Relaxed structures from a DFT study of interstitial H at the inversion domain boundary of the type IDB* on (10-10) in AlN (P63mc)

They can include metastable forms and reference structures, such as a clean host or a free molecule. Learned potentials proposed many of the starting structures, and made any amorphous part.

A guest at one site (Al168HN168, charge +1), relaxed in r2SCAN:
337
Lattice="9.3213 0 0 0 9.9579 0 0 0 37.7299" pbc="T T T"
Al 0 4.948 0.848
Al 3.109 4.949 0.847
Al 6.211 4.949 0.847
N 0 3.045 0.862
N 3.112 3.048 0.854
N 6.208 3.048 0.854
N 0 8.025 0.863
N 3.107 8.025 0.865
N 6.213 8.025 0.865
Al 0 9.923 0.851
Al 3.108 9.923 0.852
Al 6.212 9.923 0.852
Al 1.565 2.453 1.721
Al 4.66 2.455 1.743
Al 7.756 2.453 1.721
Al 1.553 7.436 1.745
Al 4.66 7.435 1.75
Al 7.767 7.436 1.745
N 1.552 0.555 1.765
N 4.66 0.556 1.762
N 7.768 0.555 1.765
N 1.553 5.537 1.756
N 4.66 5.535 1.759
N 7.767 5.537 1.756
N 4.66 3.044 3.55
N 1.571 3.05 3.533
N 7.75 3.05 3.533
Al 4.66 4.946 3.542
Al 1.567 4.953 3.535
Al 7.753 4.953 3.535
Al 1.558 9.919 3.549
Al 4.66 9.922 3.547
Al 7.762 9.919 3.549
N 1.548 8.018 3.558
N 4.66 8.022 3.557
N 7.772 8.018 3.558
Al 0 2.458 4.283
Al 3.115 2.444 4.433
Al 6.205 2.444 4.433
Al 0 7.413 4.431
Al 3.109 7.432 4.442
Al 6.212 7.432 4.442
N 0 0.572 4.472
N 3.106 0.55 4.455
N 6.215 0.55 4.455
N 0 5.503 4.451
N 3.108 5.533 4.451
N 6.213 5.533 4.451
H -0.001 1.977 6.174
N 3.124 3.057 6.233
N 6.197 3.057 6.233
Al 3.121 4.947 6.244
Al 6.199 4.947 6.244
Al 0 4.983 6.243
N 0 7.983 6.246
N 3.1 8.023 6.247
N 6.221 8.023 6.247
N 0 3 6.251
Al 0 9.846 6.264
Al 3.105 9.915 6.252
Al 6.216 9.915 6.252
N 4.66 0.54 7.118
N 1.54 0.57 7.111
N 7.781 0.57 7.111
Al 4.66 2.457 7.119
N 1.549 5.478 7.123
N 4.66 5.528 7.121
N 7.771 5.478 7.123
Al 1.563 7.415 7.122
Al 4.66 7.448 7.121
Al 7.758 7.415 7.122
Al 1.658 2.489 7.185
Al 7.662 2.489 7.185
Al 1.549 0.631 9.016
Al 4.66 0.632 9.009
Al 7.772 0.631 9.016
N 1.559 2.562 9.02
N 4.66 2.557 8.993
N 7.761 2.562 9.02
Al 1.554 5.608 9.021
Al 4.66 5.623 9.01
Al 7.766 5.608 9.021
N 1.554 7.526 8.988
N 4.66 7.542 8.994
N 7.767 7.526 8.988
N 0 0.045 9.869
N 3.104 0.05 9.866
N 6.217 0.05 9.866
Al 0 3.143 9.891
Al 3.12 3.144 9.891
Al 6.201 3.144 9.891
N 0 5.027 9.875
N 3.11 5.03 9.873
N 6.21 5.03 9.873
Al 0 8.109 9.868
Al 3.107 8.116 9.87
Al 6.214 8.116 9.87
Al 0 0.645 11.683
Al 3.107 0.646 11.679
Al 6.214 0.646 11.679
N 0 2.542 11.668
N 3.109 2.544 11.669
N 6.211 2.544 11.669
Al 0 5.629 11.685
Al 3.108 5.63 11.682
Al 6.213 5.63 11.682
N 0 7.525 11.658
N 3.106 7.526 11.659
N 6.214 7.526 11.659
N 1.554 0.055 12.558
N 4.66 0.054 12.557
N 7.767 0.055 12.558
Al 1.554 3.133 12.574
Al 4.66 3.134 12.578
Al 7.766 3.133 12.574
N 1.554 5.034 12.559
N 4.66 5.034 12.56
N 7.767 5.034 12.559
Al 1.553 8.112 12.567
Al 4.66 8.112 12.567
Al 7.767 8.112 12.567
Al 1.553 0.644 14.365
Al 4.66 0.644 14.364
Al 7.767 0.644 14.365
N 1.553 2.543 14.355
N 4.66 2.543 14.357
N 7.767 2.544 14.355
Al 1.553 5.624 14.365
Al 4.66 5.624 14.366
Al 7.767 5.624 14.365
N 1.553 7.523 14.351
N 4.66 7.523 14.351
N 7.768 7.523 14.351
N 0 0.054 15.248
N 3.107 0.054 15.248
N 6.214 0.054 15.248
N 0 5.033 15.249
N 3.107 5.033 15.249
N 6.214 5.033 15.249
Al 0 3.133 15.26
Al 3.107 3.133 15.261
Al 6.214 3.133 15.261
Al 0 8.112 15.258
Al 3.107 8.112 15.258
Al 6.214 8.112 15.258
N 0 2.544 17.044
N 3.107 2.544 17.044
N 6.214 2.544 17.044
N 0 7.523 17.042
N 3.107 7.523 17.042
N 6.214 7.523 17.042
Al 0 0.644 17.051
Al 3.107 0.644 17.051
Al 6.214 0.644 17.051
Al 0 5.623 17.051
Al 3.107 5.623 17.052
Al 6.214 5.623 17.052
N 1.553 0.054 17.938
N 4.66 0.055 17.939
N 7.767 0.055 17.938
Al 1.553 3.134 17.947
Al 4.66 3.134 17.947
Al 7.768 3.134 17.947
N 1.553 5.034 17.939
N 4.66 5.034 17.939
N 7.767 5.034 17.939
Al 1.553 8.113 17.946
Al 4.66 8.113 17.946
Al 7.767 8.113 17.946
Al 1.553 0.645 19.738
Al 4.66 0.645 19.738
Al 7.767 0.645 19.738
N 1.553 2.545 19.733
N 4.66 2.545 19.733
N 7.767 2.545 19.733
Al 1.553 5.624 19.739
Al 4.66 5.624 19.739
Al 7.767 5.624 19.739
N 1.553 7.524 19.733
N 4.66 7.524 19.733
N 7.767 7.524 19.733
N 0 0.056 20.629
N 3.107 0.056 20.628
N 6.214 0.056 20.628
Al 0 3.136 20.633
Al 3.107 3.136 20.633
Al 6.214 3.136 20.633
N 0 5.035 20.629
N 3.107 5.035 20.629
N 6.214 5.035 20.629
Al 0 8.115 20.632
Al 3.107 8.115 20.632
Al 6.214 8.115 20.632
Al 0 0.647 22.427
Al 3.107 0.647 22.427
Al 6.214 0.647 22.427
N 0 2.547 22.423
N 3.107 2.547 22.423
N 6.214 2.547 22.423
Al 0 5.626 22.427
Al 3.107 5.626 22.427
Al 6.214 5.626 22.427
N 0 7.526 22.423
N 3.107 7.526 22.423
N 6.214 7.526 22.423
N 1.553 0.059 23.318
N 4.66 0.059 23.318
N 7.767 0.059 23.318
Al 1.553 3.141 23.315
Al 4.66 3.141 23.315
Al 7.767 3.141 23.315
N 1.553 5.038 23.318
N 4.66 5.038 23.318
N 7.767 5.038 23.318
Al 1.553 8.12 23.315
Al 4.66 8.12 23.315
Al 7.767 8.12 23.315
Al 1.553 0.654 25.119
Al 4.66 0.654 25.119
Al 7.767 0.654 25.119
N 1.553 2.544 25.11
N 4.66 2.544 25.11
N 7.767 2.544 25.11
Al 1.553 5.633 25.119
Al 4.66 5.633 25.119
Al 7.767 5.633 25.119
N 1.553 7.523 25.11
N 4.66 7.523 25.11
N 7.767 7.523 25.11
N 0 0.072 25.982
N 3.107 0.072 25.982
N 6.214 0.072 25.982
Al 0 3.131 25.976
Al 3.107 3.131 25.976
Al 6.214 3.131 25.976
N 0 5.051 25.982
N 3.107 5.051 25.982
N 6.214 5.051 25.982
Al 0 8.11 25.976
Al 3.107 8.11 25.976
Al 6.214 8.11 25.976
N 0 3.036 27.858
N 3.107 3.036 27.858
N 6.214 3.036 27.858
Al 0 4.956 27.859
Al 3.107 4.956 27.86
Al 6.214 4.956 27.86
N 0 8.015 27.858
N 3.107 8.015 27.858
N 6.214 8.015 27.858
Al 0 9.935 27.86
Al 3.107 9.935 27.86
Al 6.214 9.935 27.86
N 1.553 0.563 28.731
N 4.66 0.563 28.731
N 7.767 0.563 28.731
Al 1.553 2.453 28.717
Al 4.66 2.453 28.717
Al 7.767 2.453 28.717
N 1.553 5.542 28.73
N 4.66 5.542 28.73
N 7.767 5.542 28.73
Al 1.553 7.432 28.717
Al 4.66 7.432 28.717
Al 7.767 7.432 28.717
N 1.553 3.047 30.522
N 4.66 3.047 30.522
N 7.768 3.047 30.522
Al 1.553 4.944 30.521
Al 4.66 4.944 30.521
Al 7.767 4.944 30.521
N 1.553 8.026 30.522
N 4.66 8.026 30.522
N 7.767 8.026 30.522
Al 1.553 9.922 30.521
Al 4.66 9.923 30.521
Al 7.767 9.922 30.521
N 0 0.558 31.418
N 3.107 0.558 31.418
N 6.214 0.558 31.418
Al 0 2.459 31.409
Al 3.107 2.459 31.408
Al 6.214 2.459 31.408
N 0 5.537 31.417
N 3.107 5.537 31.417
N 6.214 5.537 31.417
Al 0 7.438 31.41
Al 3.107 7.438 31.41
Al 6.214 7.438 31.41
N 0 3.048 33.211
N 3.106 3.048 33.211
N 6.214 3.048 33.211
Al 0 4.947 33.203
Al 3.107 4.947 33.203
Al 6.214 4.947 33.203
N 0 8.027 33.213
N 3.107 8.027 33.212
N 6.214 8.027 33.212
Al 0 9.926 33.204
Al 3.107 9.926 33.204
Al 6.214 9.926 33.204
N 1.553 0.558 34.109
N 4.66 0.558 34.108
N 7.767 0.558 34.109
Al 1.553 2.458 34.096
Al 4.66 2.458 34.095
Al 7.767 2.458 34.096
N 1.553 5.538 34.107
N 4.66 5.538 34.106
N 7.767 5.538 34.107
Al 1.553 7.437 34.098
Al 4.66 7.438 34.098
Al 7.767 7.437 34.098
N 1.553 3.048 35.901
N 4.66 3.048 35.897
N 7.767 3.048 35.901
Al 1.553 4.948 35.89
Al 4.66 4.948 35.889
Al 7.767 4.948 35.89
N 1.553 8.027 35.903
N 4.66 8.027 35.903
N 7.767 8.027 35.903
Al 1.553 9.926 35.892
Al 4.66 9.926 35.892
Al 7.767 9.926 35.892
N 0 0.558 36.801
N 3.106 0.558 36.8
N 6.214 0.558 36.8
Al 0 2.457 36.781
Al 3.109 2.457 36.78
Al 6.211 2.457 36.78
N 0 5.536 36.798
N 3.107 5.538 36.797
N 6.213 5.538 36.797
Al 0 7.436 36.786
Al 3.107 7.437 36.787
Al 6.214 7.437 36.787

A guest at one site (Al168HN168, charge +1), relaxed in r2SCAN:
337
Lattice="9.3213 0 0 0 9.9579 0 0 0 37.7299" pbc="T T T"
H 8.386 3.363 0.295
N 9.23 3.075 0.817
N 3.081 3.039 0.855
N 6.226 3.031 0.872
Al 3.116 4.945 0.861
Al 6.21 4.947 0.872
Al 0.028 5.09 0.886
N 3.106 8.021 0.864
N 6.208 8.008 0.865
N 9.32 7.994 0.866
Al 3.103 9.918 0.858
Al 6.197 9.9 0.862
Al 9.311 9.891 0.863
N 1.528 0.567 1.748
N 7.76 0.52 1.772
N 4.652 0.553 1.759
Al 1.568 2.443 1.774
Al 4.644 2.449 1.767
N 1.575 5.539 1.777
N 4.66 5.523 1.765
N 7.768 5.531 1.77
Al 1.566 7.444 1.775
Al 4.655 7.427 1.769
Al 7.753 7.436 1.776
Al 7.677 2.375 1.871
N 1.524 3.044 3.535
N 4.646 3.041 3.552
N 7.75 3.04 3.585
Al 4.652 4.944 3.57
Al 7.759 4.948 3.578
Al 1.549 4.95 3.579
N 1.546 8.027 3.557
N 4.652 8.019 3.556
N 7.759 8.011 3.564
Al 1.539 9.925 3.569
Al 4.649 9.92 3.566
Al 7.756 9.9 3.588
N 3.093 0.558 4.447
N 6.202 0.553 4.455
N 9.309 0.553 4.456
Al 6.187 2.448 4.482
Al 9.309 2.446 4.475
Al 3.092 2.452 4.456
N 3.1 5.532 4.456
N 6.205 5.529 4.456
N 9.315 5.531 4.456
Al 3.1 7.432 4.461
Al 6.201 7.426 4.465
Al 9.316 7.429 4.464
N 3.093 3.054 6.238
N 9.312 3.055 6.248
N 3.098 8.034 6.244
N 6.204 8.032 6.246
N 9.313 8.032 6.246
N 6.2 3.055 6.254
Al 3.098 4.945 6.27
Al 6.204 4.945 6.273
Al 9.313 4.945 6.273
Al 3.096 9.923 6.265
Al 6.202 9.92 6.272
Al 9.312 9.92 6.273
N 1.544 0.551 7.119
N 4.648 0.551 7.118
N 7.757 0.55 7.119
Al 1.544 2.469 7.128
Al 4.645 2.47 7.128
Al 7.757 2.47 7.13
N 1.545 5.529 7.121
N 4.65 5.529 7.121
N 7.759 5.528 7.12
Al 1.546 7.449 7.127
Al 4.65 7.449 7.127
Al 7.759 7.448 7.127
Al 1.546 0.647 9.012
Al 4.652 0.647 9.011
Al 7.76 0.647 9.012
N 1.546 2.569 8.996
N 4.651 2.568 8.996
N 7.76 2.568 8.996
Al 1.546 5.628 9.013
Al 4.653 5.628 9.013
Al 7.76 5.627 9.013
N 1.546 7.548 8.995
N 4.653 7.548 8.996
N 7.76 7.548 8.995
N 3.099 0.061 9.869
N 6.206 0.061 9.868
N 9.314 0.061 9.868
Al 3.099 3.151 9.871
Al 6.206 3.15 9.869
Al 9.314 3.151 9.87
N 3.099 5.04 9.87
N 6.206 5.04 9.869
N 9.314 5.04 9.869
Al 3.1 8.13 9.87
Al 6.207 8.129 9.869
Al 9.314 8.129 9.869
Al 3.101 0.659 11.675
Al 6.208 0.659 11.674
Al 9.315 0.659 11.674
N 3.101 2.556 11.661
N 6.208 2.556 11.66
N 9.315 2.556 11.66
Al 3.101 5.638 11.675
Al 6.208 5.638 11.674
Al 9.315 5.638 11.675
N 3.101 7.535 11.66
N 6.208 7.535 11.66
N 9.315 7.535 11.66
N 1.547 0.065 12.556
N 4.655 0.065 12.556
N 7.762 0.065 12.556
Al 1.548 3.143 12.563
Al 4.655 3.143 12.563
Al 7.762 3.143 12.562
N 1.547 5.044 12.557
N 4.655 5.044 12.557
N 7.762 5.044 12.556
Al 1.548 8.122 12.563
Al 4.655 8.122 12.562
Al 7.762 8.122 12.562
Al 1.549 0.654 14.357
Al 4.656 0.654 14.357
Al 7.763 0.654 14.357
N 1.549 2.553 14.351
N 4.657 2.553 14.351
N 7.764 2.553 14.35
Al 1.549 5.633 14.357
Al 4.656 5.633 14.357
Al 7.763 5.633 14.357
N 1.549 7.532 14.351
N 4.657 7.532 14.351
N 7.764 7.532 14.35
N 3.103 0.063 15.247
N 6.21 0.063 15.247
N 9.317 0.063 15.247
N 3.103 5.042 15.247
N 6.21 5.042 15.247
N 9.317 5.042 15.247
Al 3.103 3.142 15.251
Al 6.21 3.142 15.251
Al 9.317 3.142 15.251
Al 3.103 8.121 15.251
Al 6.21 8.121 15.251
Al 9.317 8.121 15.251
Al 3.105 0.652 17.044
Al 6.212 0.652 17.044
Al 9.319 0.652 17.044
N 3.105 2.551 17.041
N 6.212 2.551 17.041
N 9.319 2.551 17.041
Al 3.105 5.631 17.044
Al 6.212 5.631 17.044
Al 9.319 5.631 17.044
N 3.105 7.53 17.041
N 6.212 7.53 17.041
N 9.319 7.53 17.041
N 1.551 0.062 17.937
N 4.658 0.062 17.937
N 7.765 0.062 17.937
Al 1.551 3.141 17.939
Al 4.659 3.141 17.939
Al 7.766 3.141 17.939
N 1.551 5.041 17.937
N 4.658 5.041 17.937
N 7.765 5.041 17.937
Al 1.552 8.12 17.939
Al 4.659 8.12 17.939
Al 7.766 8.12 17.939
Al 1.553 0.651 19.731
Al 4.66 0.651 19.731
Al 7.767 0.651 19.731
N 1.553 2.551 19.731
N 4.66 2.551 19.731
N 7.767 2.551 19.731
Al 1.553 5.63 19.731
Al 4.66 5.63 19.731
Al 7.767 5.63 19.731
N 1.553 7.53 19.731
N 4.66 7.53 19.731
N 7.767 7.53 19.731
N 0 0.062 20.627
N 3.107 0.062 20.627
N 6.214 0.062 20.627
Al 0 3.141 20.625
Al 3.107 3.141 20.626
Al 6.214 3.141 20.626
N 0 5.041 20.627
N 3.107 5.041 20.627
N 6.214 5.041 20.627
Al 0 8.12 20.625
Al 3.107 8.12 20.626
Al 6.214 8.12 20.626
Al 0.001 0.651 22.42
Al 3.108 0.651 22.42
Al 6.216 0.651 22.42
N 0.002 2.552 22.422
N 3.109 2.552 22.422
N 6.216 2.552 22.422
Al 0.001 5.63 22.42
Al 3.108 5.63 22.42
Al 6.216 5.63 22.42
N 0.002 7.531 22.422
N 3.109 7.531 22.422
N 6.216 7.531 22.422
N 1.555 0.063 23.318
N 4.662 0.063 23.318
N 7.769 0.063 23.318
Al 1.555 3.145 23.308
Al 4.662 3.145 23.308
Al 7.77 3.145 23.308
N 1.555 5.042 23.318
N 4.662 5.042 23.318
N 7.769 5.042 23.318
Al 1.555 8.124 23.308
Al 4.662 8.124 23.308
Al 7.77 8.124 23.308
Al 1.557 0.657 25.113
Al 4.664 0.657 25.113
Al 7.771 0.657 25.113
N 1.557 2.546 25.109
N 4.664 2.546 25.109
N 7.771 2.546 25.109
Al 1.557 5.636 25.113
Al 4.664 5.636 25.113
Al 7.771 5.636 25.113
N 1.557 7.525 25.109
N 4.664 7.525 25.109
N 7.771 7.525 25.109
N 0.003 0.074 25.983
N 3.11 0.074 25.983
N 6.218 0.074 25.982
Al 0.004 3.133 25.97
Al 3.111 3.133 25.97
Al 6.218 3.133 25.97
N 0.003 5.053 25.983
N 3.11 5.053 25.982
N 6.218 5.053 25.982
Al 0.003 8.112 25.97
Al 3.111 8.112 25.97
Al 6.218 8.112 25.97
N 0.006 3.035 27.858
N 3.113 3.035 27.858
N 6.221 3.035 27.857
Al 0.006 4.955 27.855
Al 3.113 4.955 27.855
Al 6.22 4.955 27.854
N 0.006 8.013 27.858
N 3.113 8.014 27.858
N 6.22 8.014 27.858
Al 0.005 9.933 27.855
Al 3.113 9.933 27.855
Al 6.22 9.933 27.855
N 1.559 0.56 28.732
N 4.667 0.56 28.732
N 7.773 0.56 28.732
Al 1.56 2.45 28.711
Al 4.668 2.45 28.71
Al 7.774 2.45 28.711
N 1.559 5.539 28.732
N 4.667 5.539 28.731
N 7.773 5.539 28.732
Al 1.559 7.429 28.711
Al 4.667 7.429 28.711
Al 7.774 7.429 28.711
N 1.562 3.039 30.523
N 4.671 3.04 30.521
N 7.775 3.04 30.524
Al 1.561 4.937 30.516
Al 4.669 4.937 30.516
Al 7.775 4.937 30.517
N 1.561 8.018 30.523
N 4.668 8.019 30.522
N 7.775 8.018 30.523
Al 1.561 9.915 30.517
Al 4.669 9.915 30.516
Al 7.775 9.915 30.517
N 0.007 0.549 31.42
N 3.115 0.549 31.418
N 6.222 0.549 31.42
Al 0.007 2.449 31.403
Al 3.118 2.449 31.4
Al 6.222 2.45 31.405
N 0.007 5.527 31.419
N 3.115 5.528 31.418
N 6.222 5.528 31.42
Al 0.007 7.428 31.405
Al 3.115 7.429 31.404
Al 6.221 7.429 31.405
N 0.01 3.033 33.215
N 3.125 3.037 33.206
N 6.224 3.036 33.216
Al 0.01 4.934 33.199
Al 3.119 4.937 33.2
Al 6.221 4.936 33.201
N 0.007 8.013 33.214
N 3.116 8.013 33.212
N 6.222 8.014 33.214
Al 0.008 9.911 33.201
Al 3.118 9.911 33.198
Al 6.221 9.912 33.201
N 1.563 0.543 34.108
N 4.669 0.544 34.111
N 7.776 0.546 34.114
Al 1.576 2.442 34.072
Al 4.672 2.443 34.097
Al 7.774 2.444 34.09
N 1.563 5.52 34.109
N 4.67 5.523 34.112
N 7.778 5.52 34.11
Al 1.563 7.419 34.092
Al 4.668 7.423 34.099
Al 7.774 7.421 34.094
N 1.583 3.033 35.883
N 4.676 3.032 35.906
N 7.793 3.028 35.922
Al 1.568 4.94 35.891
Al 4.671 4.934 35.895
Al 7.776 4.944 35.89
N 1.564 8.002 35.899
N 4.667 8.008 35.905
N 7.77 8.003 35.902
Al 1.577 9.889 35.883
Al 4.668 9.906 35.893
Al 7.763 9.895 35.888
Al 0.058 2.364 36.665
N 0.012 0.513 36.794
N 3.113 0.543 36.797
N 6.221 0.537 36.804
Al 3.126 2.438 36.784
Al 6.216 2.429 36.794
N 0.012 5.526 36.804
N 3.116 5.52 36.803
N 6.226 5.514 36.806
Al 0.007 7.432 36.783
Al 3.116 7.421 36.796
Al 6.217 7.417 36.797

A guest at one site (Al168HN168, charge +1), relaxed in r2SCAN:
337
Lattice="9.3213 0 0 0 9.9579 0 0 0 37.7299" pbc="T T T"
H 1.554 0.895 0.672
Al 3.233 9.834 0.844
Al 9.195 9.834 0.844
N 3.109 3.038 0.871
N 6.214 3.025 0.866
N 9.319 3.037 0.871
Al 3.12 4.942 0.859
Al 6.214 4.924 0.861
Al 9.309 4.942 0.859
N 3.116 7.981 0.868
N 6.214 8.009 0.867
N 9.313 7.981 0.868
Al 6.214 9.907 0.864
N 1.554 0.585 1.659
N 4.677 0.544 1.775
N 7.751 0.544 1.775
Al 4.666 2.451 1.77
Al 7.763 2.451 1.77
Al 1.554 2.603 1.801
N 1.554 5.502 1.765
N 4.666 5.513 1.766
N 7.762 5.513 1.766
Al 1.554 7.398 1.756
Al 4.677 7.4 1.774
Al 7.752 7.4 1.774
N 1.554 8.04 3.528
N 4.661 3.038 3.558
N 7.768 3.038 3.558
N 1.554 3.053 3.585
Al 4.663 4.94 3.569
Al 7.765 4.94 3.569
Al 1.554 4.959 3.583
N 4.664 8.018 3.554
N 7.765 8.018 3.554
Al 1.554 9.917 3.591
Al 4.673 9.914 3.573
Al 7.756 9.914 3.573
N 0.006 0.558 4.428
N 3.101 0.558 4.428
N 6.214 0.555 4.459
Al 3.116 2.459 4.466
Al 6.214 2.453 4.463
Al 9.312 2.459 4.466
N 3.108 5.54 4.453
N 6.214 5.53 4.455
N 9.32 5.54 4.453
Al 3.112 7.434 4.453
Al 6.214 7.425 4.463
Al 9.316 7.434 4.453
N 3.109 3.057 6.244
N 6.214 3.057 6.245
N 9.32 3.057 6.244
N 0.002 8.039 6.234
N 3.105 8.039 6.234
N 6.214 8.035 6.243
Al 3.108 4.948 6.268
Al 6.214 4.946 6.268
Al 9.32 4.948 6.268
Al 0.001 9.926 6.263
Al 3.106 9.926 6.263
Al 6.214 9.923 6.27
N 1.554 0.556 7.109
N 4.657 0.554 7.112
N 7.771 0.554 7.112
Al 1.554 2.476 7.124
Al 4.662 2.475 7.126
Al 7.766 2.475 7.126
N 1.554 5.532 7.116
N 4.66 5.533 7.117
N 7.768 5.533 7.117
Al 1.554 7.451 7.12
Al 4.66 7.451 7.122
Al 7.769 7.451 7.122
Al 1.553 0.651 9.007
Al 4.659 0.65 9.008
Al 7.769 0.65 9.008
N 1.553 2.571 8.991
N 4.661 2.571 8.993
N 7.768 2.571 8.993
Al 1.553 5.631 9.009
Al 4.66 5.631 9.009
Al 7.768 5.631 9.009
N 1.553 7.552 8.989
N 4.66 7.552 8.99
N 7.769 7.552 8.99
N 0.001 0.064 9.863
N 3.106 0.064 9.863
N 6.214 0.064 9.862
Al 0 3.153 9.867
Al 3.107 3.153 9.867
Al 6.214 3.153 9.867
N 0 5.043 9.865
N 3.107 5.043 9.865
N 6.214 5.043 9.865
Al 0 8.132 9.866
Al 3.107 8.132 9.866
Al 6.214 8.132 9.865
Al 0 0.662 11.671
Al 3.107 0.662 11.671
Al 6.214 0.661 11.671
N 0 2.559 11.656
N 3.107 2.559 11.656
N 6.214 2.558 11.657
Al 0 5.64 11.672
Al 3.107 5.64 11.672
Al 6.214 5.641 11.672
N 0 7.538 11.656
N 3.107 7.538 11.656
N 6.214 7.538 11.655
N 1.553 0.068 12.553
N 4.66 0.068 12.552
N 7.768 0.068 12.552
Al 1.553 3.146 12.56
Al 4.66 3.146 12.56
Al 7.768 3.146 12.56
N 1.553 5.047 12.553
N 4.66 5.047 12.553
N 7.768 5.047 12.553
Al 1.553 8.125 12.56
Al 4.66 8.124 12.559
Al 7.768 8.124 12.559
N 1.553 2.555 14.348
N 4.66 2.555 14.348
N 7.768 2.555 14.348
N 1.553 7.534 14.347
N 4.66 7.534 14.347
N 7.768 7.534 14.347
Al 1.553 0.656 14.355
Al 4.66 0.656 14.355
Al 7.768 0.656 14.355
Al 1.553 5.635 14.356
Al 4.66 5.635 14.355
Al 7.768 5.635 14.355
N 0 0.065 15.244
N 3.107 0.065 15.244
N 6.214 0.065 15.244
Al 0 3.144 15.25
Al 3.107 3.144 15.25
Al 6.214 3.144 15.25
N 0 5.044 15.245
N 3.107 5.044 15.245
N 6.214 5.044 15.244
Al 0 8.123 15.25
Al 3.107 8.123 15.25
Al 6.214 8.123 15.25
Al 0 0.653 17.043
Al 3.107 0.653 17.043
Al 6.214 0.653 17.043
N 0 2.553 17.039
N 3.107 2.553 17.039
N 6.214 2.553 17.039
Al 0 5.632 17.043
Al 3.107 5.632 17.043
Al 6.214 5.632 17.043
N 0 7.532 17.039
N 3.107 7.532 17.039
N 6.214 7.532 17.039
N 1.553 0.063 17.936
N 4.66 0.063 17.936
N 7.767 0.063 17.936
Al 1.553 3.142 17.938
Al 4.66 3.142 17.938
Al 7.768 3.142 17.938
N 1.553 5.042 17.936
N 4.66 5.042 17.936
N 7.768 5.042 17.936
Al 1.553 8.121 17.938
Al 4.66 8.121 17.938
Al 7.768 8.121 17.938
Al 1.553 0.652 19.731
Al 4.66 0.652 19.731
Al 7.768 0.652 19.731
N 1.553 2.552 19.73
N 4.66 2.552 19.73
N 7.768 2.552 19.73
Al 1.553 5.631 19.731
Al 4.66 5.631 19.731
Al 7.768 5.631 19.731
N 1.553 7.531 19.73
N 4.66 7.531 19.73
N 7.768 7.531 19.73
N 0 0.062 20.627
N 3.107 0.062 20.627
N 6.214 0.062 20.627
Al 0 3.142 20.626
Al 3.107 3.142 20.626
Al 6.214 3.142 20.626
N 0 5.041 20.627
N 3.107 5.041 20.627
N 6.214 5.041 20.627
Al 0 8.121 20.626
Al 3.107 8.121 20.626
Al 6.214 8.121 20.626
Al 0 0.651 22.421
Al 3.107 0.651 22.421
Al 6.214 0.651 22.421
N 0 2.552 22.422
N 3.107 2.552 22.422
N 6.214 2.552 22.422
Al 0 5.63 22.421
Al 3.107 5.63 22.421
Al 6.214 5.63 22.421
N 0 7.531 22.422
N 3.107 7.531 22.422
N 6.214 7.531 22.422
N 1.553 0.063 23.319
N 4.661 0.063 23.319
N 7.768 0.063 23.319
Al 1.553 3.145 23.31
Al 4.661 3.145 23.31
Al 7.768 3.145 23.31
N 1.553 5.042 23.319
N 4.661 5.042 23.319
N 7.768 5.042 23.319
Al 1.553 8.124 23.31
Al 4.661 8.124 23.31
Al 7.768 8.124 23.31
Al 1.553 0.656 25.115
Al 4.661 0.656 25.115
Al 7.768 0.656 25.115
N 1.554 2.546 25.11
N 4.661 2.546 25.11
N 7.768 2.546 25.11
Al 1.553 5.635 25.115
Al 4.661 5.635 25.115
Al 7.768 5.635 25.115
N 1.554 7.525 25.11
N 4.661 7.525 25.11
N 7.768 7.525 25.11
N 0 0.073 25.984
N 3.107 0.073 25.984
N 6.214 0.073 25.984
Al 0 3.132 25.973
Al 3.107 3.132 25.973
Al 6.214 3.132 25.973
N 0 5.052 25.984
N 3.107 5.052 25.984
N 6.214 5.052 25.984
Al 0 8.111 25.973
Al 3.107 8.111 25.973
Al 6.214 8.111 25.973
N 0 3.033 27.86
N 3.107 3.033 27.86
N 6.214 3.033 27.86
Al 0 4.953 27.857
Al 3.107 4.953 27.857
Al 6.214 4.953 27.858
N 0 8.012 27.86
N 3.107 8.012 27.86
N 6.214 8.012 27.86
Al 0 9.932 27.858
Al 3.107 9.932 27.858
Al 6.214 9.932 27.858
N 1.554 0.559 28.734
N 4.661 0.559 28.735
N 7.768 0.559 28.735
Al 1.554 2.449 28.715
Al 4.661 2.449 28.715
Al 7.768 2.449 28.715
N 1.554 5.538 28.734
N 4.661 5.538 28.734
N 7.768 5.538 28.734
Al 1.554 7.428 28.715
Al 4.661 7.428 28.715
Al 7.768 7.428 28.715
N 1.554 3.038 30.526
N 4.66 3.038 30.526
N 7.768 3.038 30.526
Al 1.554 4.935 30.52
Al 4.661 4.936 30.52
Al 7.768 4.936 30.52
N 1.554 8.017 30.526
N 4.661 8.018 30.526
N 7.768 8.018 30.526
Al 1.554 9.914 30.52
Al 4.661 9.914 30.52
Al 7.768 9.914 30.52
N 0.001 0.548 31.424
N 3.107 0.548 31.423
N 6.214 0.548 31.423
Al 0 2.449 31.409
Al 3.107 2.449 31.409
Al 6.214 2.449 31.408
N 0 5.526 31.423
N 3.107 5.526 31.423
N 6.214 5.527 31.422
Al 0 7.427 31.408
Al 3.107 7.427 31.408
Al 6.214 7.428 31.408
N 0.001 3.033 33.218
N 3.106 3.033 33.218
N 6.214 3.034 33.217
Al 0 4.932 33.204
Al 3.107 4.932 33.204
Al 6.214 4.934 33.203
N 0.001 8.012 33.217
N 3.107 8.012 33.217
N 6.214 8.014 33.217
Al 0.001 9.911 33.204
Al 3.107 9.911 33.204
Al 6.214 9.912 33.204
N 1.554 0.541 34.119
N 4.659 0.544 34.114
N 7.77 0.544 34.114
Al 1.554 2.442 34.101
Al 4.661 2.444 34.099
Al 7.768 2.444 34.099
N 1.554 5.519 34.114
N 4.661 5.521 34.113
N 7.768 5.521 34.113
Al 1.554 7.417 34.097
Al 4.661 7.421 34.099
Al 7.767 7.421 34.099
N 1.554 3.022 35.912
N 4.662 3.027 35.907
N 7.766 3.027 35.907
Al 1.554 4.924 35.894
Al 4.665 4.928 35.893
Al 7.764 4.928 35.893
N 1.554 8.003 35.909
N 4.66 8.011 35.908
N 7.769 8.011 35.908
Al 1.554 9.896 35.891
Al 4.665 9.909 35.889
Al 7.763 9.909 35.889
N 0.005 0.536 36.827
N 3.103 0.536 36.827
N 6.214 0.537 36.807
Al 6.214 2.439 36.796
Al 3.114 2.451 36.795
Al 9.314 2.451 36.795
N -0.001 5.512 36.8
N 3.108 5.512 36.8
N 6.214 5.517 36.804
Al 3.11 7.403 36.782
Al 6.214 7.416 36.794
Al 9.319 7.403 36.782
